Relaxed structures: amorphous Si60Mg34Ti6 oxynitride with 28% N

A learned potential made each cell by melting and quenching, and set its density. DFT then relaxed only the atoms.

A cell of the glass (Mg11N14O34Si20Ti2), relaxed in r2SCAN:
81
Lattice="10.0178 0 0 0 10.0178 0 0 0 10.0178" pbc="T T T"
N 0.899 0.886 0.225
O 7.352 4.664 0.221
Mg 1.811 2.92 0.333
N 8.278 1.851 0.414
O 4.421 4.578 0.429
Si 2.451 0.367 0.707
Si 7.245 3.131 0.812
Si 8.964 7.861 0.83
O 3.242 1.733 1.029
Mg 5.899 6.156 0.963
O 7.369 7.607 0.992
O 5.541 9.896 1.033
Si 9.523 1.007 1.175
Si 1.247 5.895 1.206
O 1.644 4.393 1.64
N 2.355 7.073 1.638
N 9.705 6.509 1.693
N 9.076 9.42 1.821
Mg 6.81 9.128 2.236
O 2.853 9.59 2.177
Mg 3.578 4.572 2.337
Mg 4.458 1.113 2.427
O 6.882 3.248 2.441
O 9.955 1.761 2.567
O 4.937 6.117 2.86
Si 2.369 8.154 2.893
O 3.676 2.725 3.321
Si 9.132 6.323 3.331
Si 9.514 9.206 3.515
O 5.595 0.06 3.642
O 1.059 8.811 3.722
N 7.8 5.505 3.824
O 8.575 7.885 3.791
Si 7.379 3.903 3.923
Si 9.751 1.917 4.157
O 2.49 4.67 4.342
Si 4.636 6.782 4.301
O 0.369 6.163 4.413
N 3.073 7.52 4.378
Si 2.671 3.048 4.508
O 8.639 3.014 4.484
N 9.214 0.368 4.727
O 1.218 2.315 4.691
O 5.783 7.875 4.87
O 6.237 3.743 5.11
Si 5.514 9.533 5.156
Ti 1.866 6.058 5.423
O 4.616 5.722 5.544
Mg 7.659 6.982 5.523
Mg 2.193 9.075 5.793
O 3.418 2.707 5.919
O 6.796 0.037 5.968
O 4.132 9.799 6.009
Si 5.749 4.79 6.285
Si 8.405 9.922 6.268
N 8.722 8.332 6.693
O 6.954 5.692 6.825
O 1.346 7.629 6.89
N 2.142 4.865 7.045
O 1.886 0.519 7.208
Si 3.333 3.657 7.23
O 8.666 0.987 7.472
N 4.952 4.169 7.652
Si 9.833 7.524 7.657
Ti 3.543 0.685 7.822
N 9.608 5.849 7.769
Si 0.912 4.956 8.25
Mg 0.389 1.484 8.284
O 5.498 0.03 8.444
Mg 7.876 5.277 8.466
N 3.368 2.555 8.592
Mg 7.143 1.088 8.843
O 0.612 3.456 8.805
Si 4.72 3.504 9.265
O 9.607 8.059 9.34
N 3.229 9.507 9.445
O 1.566 5.863 9.55
Mg 2.982 7.341 9.703
Si 4.941 9.191 9.732
O 5.973 2.58 9.804
O 4.95 7.554 9.759

A cell of the glass (Mg11N12O33Si18Ti2), relaxed in r2SCAN:
76
Lattice="9.7871 0 0 0 9.7871 0 0 0 9.7871" pbc="T T T"
Mg 0.097 0.269 0.246
Mg 0.563 3.585 0.174
O 6.119 3.462 0.423
Mg 4.694 8.147 0.473
Si 7.658 8.741 0.491
Mg 8.944 6.331 0.552
Si 2.257 6.022 0.677
O 3.827 6.45 0.729
O 3.425 1.975 0.902
Si 2.958 0.414 1.028
N 2.191 4.363 0.95
O 8.971 4.464 1.226
N 7.023 7.351 1.258
O 8.271 0.116 1.424
O 1.058 6.845 1.43
N 1.434 0.325 1.785
Si 3.096 3.318 1.86
Si 5.974 3.1 2.02
O 4.079 9.407 1.991
O 5.847 1.419 2.215
N 4.553 3.911 2.555
O 9.585 2.3 2.682
Si 8.788 3.813 2.689
Mg 0.836 8.223 2.798
Mg 7.812 1.168 2.982
Si 1.184 1.472 3.044
Si 6.9 7.34 3.003
Si 5.126 0.231 3.115
O 2.312 2.61 3.135
N 7.252 3.314 3.111
O 5.831 6.148 3.404
N 6.208 8.823 3.513
O 9.465 4.725 3.83
Si 4.687 5.08 3.813
N 8.39 7.309 3.96
O 3.224 5.655 4.218
O 2.111 8.029 4.153
O 1.034 0.617 4.414
O 4.502 0.977 4.413
Si 9.067 5.959 4.828
N 7.736 0.871 5.004
Si 2.295 6.767 5.051
O 5.26 4.325 5.175
Ti 7.173 9.052 5.238
Mg 7.077 2.767 5.329
N 0.756 6.159 5.766
O 7.912 5.368 5.863
Si 1.315 0.529 6.029
Si 4.546 0.889 6.07
O 2.934 0.585 6.426
O 0.591 1.891 6.492
O 3.003 6.935 6.521
N 5.424 9.321 6.532
Si 4.827 3.918 6.694
N 5.193 2.281 6.825
O 0.9 9.046 6.942
O 7.603 8.154 6.997
O 3.375 4.365 7.196
N 8.003 3.152 7.348
Ti 1.863 5.406 7.312
Si 7.672 4.834 7.388
Si 9.602 2.68 7.643
Mg 9.376 7.634 7.583
Mg 2.88 8.584 7.6
O 5.97 4.728 7.675
Si 6.207 8.519 7.771
O 0.701 4.044 7.946
Mg 6.438 2.373 8.544
O 8.337 5.833 8.453
O 5.374 7.366 8.535
O 1.735 6.378 8.846
O 9.74 1.917 9.083
O 6.611 9.467 9.162
O 9.034 8.307 9.456
O 3.134 9.33 9.457
Mg 5.48 5.571 9.564

A cell of the glass (Mg11N14O34Si20Ti2), relaxed in r2SCAN:
81
Lattice="10.0178 0 0 0 10.0178 0 0 0 10.0178" pbc="T T T"
N 9.36 6.599 0.164
O 2.905 6.114 0.325
O 8.631 3.449 0.651
Mg 3.851 7.922 0.697
O 1.18 3.708 0.774
O 5.286 1.632 0.88
O 5.408 6.893 0.999
Si 3.749 1.148 1.182
O 6.051 4.251 1.238
O 0.432 0.665 1.33
O 7.776 0.509 1.358
Mg 2.93 4.15 1.511
Si 9.894 3.928 1.641
Mg 6.995 2.449 1.74
Si 6.051 5.752 1.84
Si 9.04 6.764 1.78
O 3.761 9.683 1.988
Si 9.149 9.997 2.025
O 2.948 2.16 2.149
O 9.911 5.434 2.393
O 7.564 6.214 2.36
N 9.313 8.288 2.52
Mg 1.271 1.293 3.032
O 0.061 3.08 3.071
O 2.723 5.025 3.326
O 5.352 5.798 3.395
O 3.362 7.603 3.386
O 7.484 2.755 3.509
Si 3.621 9.216 3.609
N 9.287 0.478 3.732
Si 3.789 6.092 3.913
Mg 0.693 4.711 4.162
Si 9.092 8.85 4.234
O 5.063 9.389 4.301
N 2.412 0.073 4.447
Mg 7.214 6.431 4.372
Ti 8.743 2.216 4.52
N 7.562 8.422 4.749
N 8.877 5.675 5.378
N 0.325 8.292 5.362
Si 6.216 9.124 5.425
O 0.534 2.512 5.552
N 3.893 6.033 5.622
Mg 2.537 1.884 5.678
O 1.308 5.758 5.729
Si 1.701 9.304 5.87
O 7.92 3.169 6.027
O 6.443 5.423 6.121
Si 10.003 6.744 6.064
O 6.332 0.594 6.193
O 2.975 3.6 6.257
Si 7.926 4.708 6.445
Si 2.659 5.13 6.403
O 8.832 0.903 6.583
Si 5.197 6.353 6.645
N 5.675 7.991 6.64
O 2.744 8.458 6.815
N 1.562 0.593 7.036
Si 0.236 1.684 7.004
Si 7.394 1 7.391
O 9.765 6.93 7.693
O 2.324 5.523 7.98
N 8.233 4.773 8.173
O 4.813 5.844 8.168
Si 6.159 8.392 8.229
O 7.308 9.615 8.3
N 9.99 2.481 8.44
Ti 3.042 9.454 8.436
N 7.148 2.183 8.644
O 7.134 7.167 8.697
Si 8.54 6.375 8.763
Si 8.556 3.208 8.916
Si 3.54 5.329 9.079
N 4.868 9.047 9.119
Mg 1.201 6.801 9.315
Mg 5.57 3.23 9.562
O 3.79 3.848 9.605
O 2.162 8.473 9.554
O 2.969 1.011 9.765
Mg 1.177 1.868 9.93
Mg 6.455 0.316 9.987

A cell of the glass (Mg11N14O36Si21Ti2), relaxed in r2SCAN:
84
Lattice="10.1501 0 0 0 10.1501 0 0 0 10.1501" pbc="T T T"
O 3.131 5.221 0.202
Si 1.402 5.668 0.491
O 4.466 8.732 0.77
Mg 9.972 9.864 0.791
Si 0.769 2.815 0.939
Mg 4.842 4.578 0.938
O 6.691 5.826 1.022
Mg 3.357 0.391 1.081
O 9.657 1.75 1.293
N 0.431 4.44 1.251
Si 8.095 2.318 1.355
N 1.391 6.975 1.508
O 9.098 8.423 1.627
O 1.575 9.918 1.723
Ti 6.238 9.76 1.77
Mg 3.305 7.557 1.952
O 1.875 2.423 2.1
O 8.242 3.742 2.131
N 7.118 1.271 2.226
O 4.494 6.038 2.324
O 5.037 3.305 2.389
Si 10.14 7.453 2.352
O 4.789 0.662 2.492
Si 6.108 6.369 2.517
Si 9.599 4.548 2.653
O 6.361 7.997 2.691
Si 5.72 1.974 2.997
O 9.341 6.121 2.968
Si 1.678 9.557 3.316
O 3.143 8.847 3.469
O 0.612 8.29 3.689
Si 1.554 2.529 3.751
Mg 4.245 4.564 3.936
N 0.201 3.737 4.006
N 6.39 5.601 3.97
N 1.431 0.837 4.29
O 2.816 3.186 4.517
O 5.999 2.168 4.571
Mg 6.688 7.794 4.787
O 6.965 9.693 4.955
O 3.073 5.806 5.345
Mg 3.914 9.054 5.3
Mg 1.357 7.088 5.436
Si 6.891 5.13 5.485
O 8.115 4.055 5.639
Si 9.776 4.334 5.611
O 4.982 7.532 5.764
Ti 6.473 0.869 5.913
O 2.043 8.887 5.932
Si 1.486 0.27 5.971
O 7.447 6.569 6.147
N 9.981 5.949 6.176
O 4.753 0.401 6.266
Si 4.302 6.201 6.339
O 10.096 0.274 6.5
Mg 2.344 3.166 6.456
N 5.438 4.766 6.451
O 0.395 3.422 6.724
N 2.482 1.193 7.006
Si 8.757 6.634 7.19
O 8.936 8.244 7.449
N 7.662 0.64 7.606
Si 9.115 9.852 7.677
Si 3.983 0.782 7.874
Si 5.146 3.793 7.894
O 3.693 6.458 7.854
O 3.447 3.96 7.997
N 5.415 2.094 8.138
O 4.472 9.341 8.266
Mg 9.969 4.329 8.479
N 8.271 5.723 8.596
Mg 1.404 1.119 8.689
Si 2.82 5.377 8.698
Si 6.807 1.277 8.936
N 1.212 5.678 8.945
O 9.977 10.121 9.044
O 5.722 4.678 9.2
O 6.089 7.394 9.193
O 3.255 1.015 9.42
O 0.933 2.755 9.515
Si 6.866 5.972 9.483
Si 5.328 8.802 9.501
O 7.586 2.381 9.933
N 6.398 10.087 10.027

A cell of the glass (Mg12N14O35Si20Ti2), relaxed in r2SCAN:
83
Lattice="10.0844 0 0 0 10.0844 0 0 0 10.0844" pbc="T T T"
Mg 9.519 2.007 0.104
O 6.994 6.234 0.065
O 9.694 8.272 0.185
Si 5.714 5.319 0.273
O 6.348 3.765 0.368
Si 6.235 0.883 0.561
Mg 2.522 5.374 0.709
O 7.652 1.708 0.843
O 3.712 9.062 0.754
N 9.132 3.889 1.027
O 6.55 9.458 0.962
O 0.832 1.182 1.118
Mg 7.261 7.726 1.146
Si 7.583 3.29 1.447
N 4.522 5.516 1.442
Mg 2.636 2.208 1.509
N 0.692 6.157 1.514
O 4.994 1.202 1.603
Si 0.043 7.695 1.696
Si 0.197 4.622 2.04
O 1.74 3.947 2.091
O 1.071 8.844 2.269
Ti 4.838 9.427 2.266
Si 0.79 0.368 2.519
O 5.615 7.706 2.472
O 8.694 7.781 2.455
Si 4.853 6.297 2.912
O 7.154 3.264 2.954
O 2.181 1.099 3.187
O 9.779 4.524 3.605
Mg 8.105 9.213 3.609
N 9.669 0.536 3.653
O 3.461 6.472 3.725
O 6.334 0.073 3.756
N 3.915 9.362 3.941
Mg 2.216 4.989 3.969
O 5.94 5.815 4.078
Mg 6.721 2.169 4.442
Si 2.908 0.52 4.549
O 3.062 3.743 5.06
Si 5.309 10.038 5.083
Si 9.994 0.046 5.236
Si 9.605 4.825 5.166
Mg 3.658 7.705 5.245
N 4.233 1.37 5.259
Si 6.416 5.168 5.486
O 0.828 5.759 5.468
N 8.8 8.861 5.522
O 8.12 5.446 5.578
N 5.871 3.608 5.721
N 1.665 10.082 5.695
Si 4.26 3.032 5.806
O 6.62 0.672 6.107
O 9.89 3.531 6.069
O 5.08 8.81 6.134
N 9.248 1.027 6.511
Si 7.999 9.948 6.599
O 6.062 6.241 6.769
N 3.271 6.497 6.903
Mg 8.329 7.308 6.872
Si 9.892 2.397 7.235
Ti 1.567 5.844 7.276
Si 1.758 0.224 7.447
O 3.842 3.02 7.446
N 1.396 1.873 7.814
Si 4.714 6.404 7.751
O 7.539 9.007 7.833
Mg 5.646 9.579 7.893
N 9.973 6.657 8.035
O 0.627 9.343 8.112
O 3.144 9.792 8.235
Si 2.483 3.067 8.439
O 9.127 2.989 8.516
N 1.666 4.543 8.627
O 4.727 7.809 8.725
O 4.909 5.181 8.874
Si 0.464 7.951 8.935
Mg 5.119 2.936 8.973
O 5.795 1.095 9.106
Mg 9.618 4.859 9.254
O 2.072 7.59 9.37
Si 3.378 8.578 9.36
O 3.262 2.756 9.836

A cell of the glass (Mg11N12O35Si19Ti2), relaxed in r2SCAN:
79
Lattice="9.9256 0 0 0 9.9256 0 0 0 9.9256" pbc="T T T"
Mg 3.041 1.625 0.091
Si 1.135 6.917 0.118
O 6.621 6.014 0.18
O 4.527 7.578 0.411
N 1.929 8.301 0.673
Mg 3.797 4.267 0.984
Mg 0.432 9.721 0.982
O 3.855 0.198 1.12
Si 3.467 8.546 1.27
Si 9.677 4.542 1.372
O 6.856 9.629 1.445
N 0.667 5.953 1.476
Si 6.792 5.696 1.789
O 2.981 2.676 2.002
N 8.122 4.655 2.116
N 5.319 4.919 2.299
O 9.181 8.734 2.265
O 0.521 3.537 2.399
O 6.931 7.192 2.567
Si 7.615 8.717 2.566
O 1.058 0.966 2.711
Mg 4.296 1 2.866
Si 1.609 2.474 2.943
O 3.8 8.173 2.857
N 5.956 2.098 3.295
Si 5.583 3.713 3.53
Ti 0.923 6.392 3.455
Mg 4.448 6.425 3.543
Si 8.441 4.108 3.753
Mg 9.909 9.691 3.877
N 2.541 5.671 3.977
N 7.549 9.646 4.077
Si 7.259 1.521 4.192
N 8.662 2.466 4.179
O 0.993 8.047 4.201
O 6.867 4.405 4.412
N 9.459 5.339 4.437
O 3.3 0.584 4.558
O 4.382 3.837 4.592
Mg 2.804 8.605 4.59
N 1.909 2.912 4.665
Si 2.884 4.374 4.985
O 5.399 6.325 5.382
Si 2.523 1.531 5.609
Si 7.298 9.519 5.808
O 6.97 1.229 5.884
Mg 9.807 2.615 5.933
Si 9.186 5.558 6.104
O 1.113 0.875 6.152
O 3.485 7.969 6.247
Ti 6.553 5.02 6.305
O 6.026 8.695 6.297
O 8.419 4.153 6.521
Si 4.949 7.481 6.465
O 7.956 6.5 6.629
N 3.089 4.662 6.71
O 8.609 9.209 6.689
O 3.494 2.017 6.848
O 0.665 5.955 6.798
N 5.715 3.756 7.253
Si 4.054 3.432 7.529
Mg 7.097 2.268 7.658
Si 1.765 5.134 7.67
Mg 0.026 0.236 7.807
O 9.094 2.026 7.824
O 1.055 3.646 7.82
O 5.318 6.706 7.897
Mg 8.402 7.772 8.056
Si 0.222 2.712 8.853
O 6.511 1.157 9.101
O 2.104 5.822 9.107
O 9.848 7.286 9.09
O 6.794 8.409 9.094
O 3.747 3.309 9.156
Si 5.748 7.199 9.394
O 1.142 1.502 9.452
O 8.866 9.829 9.547
Si 7.264 9.891 9.795
O 9.486 3.736 9.902
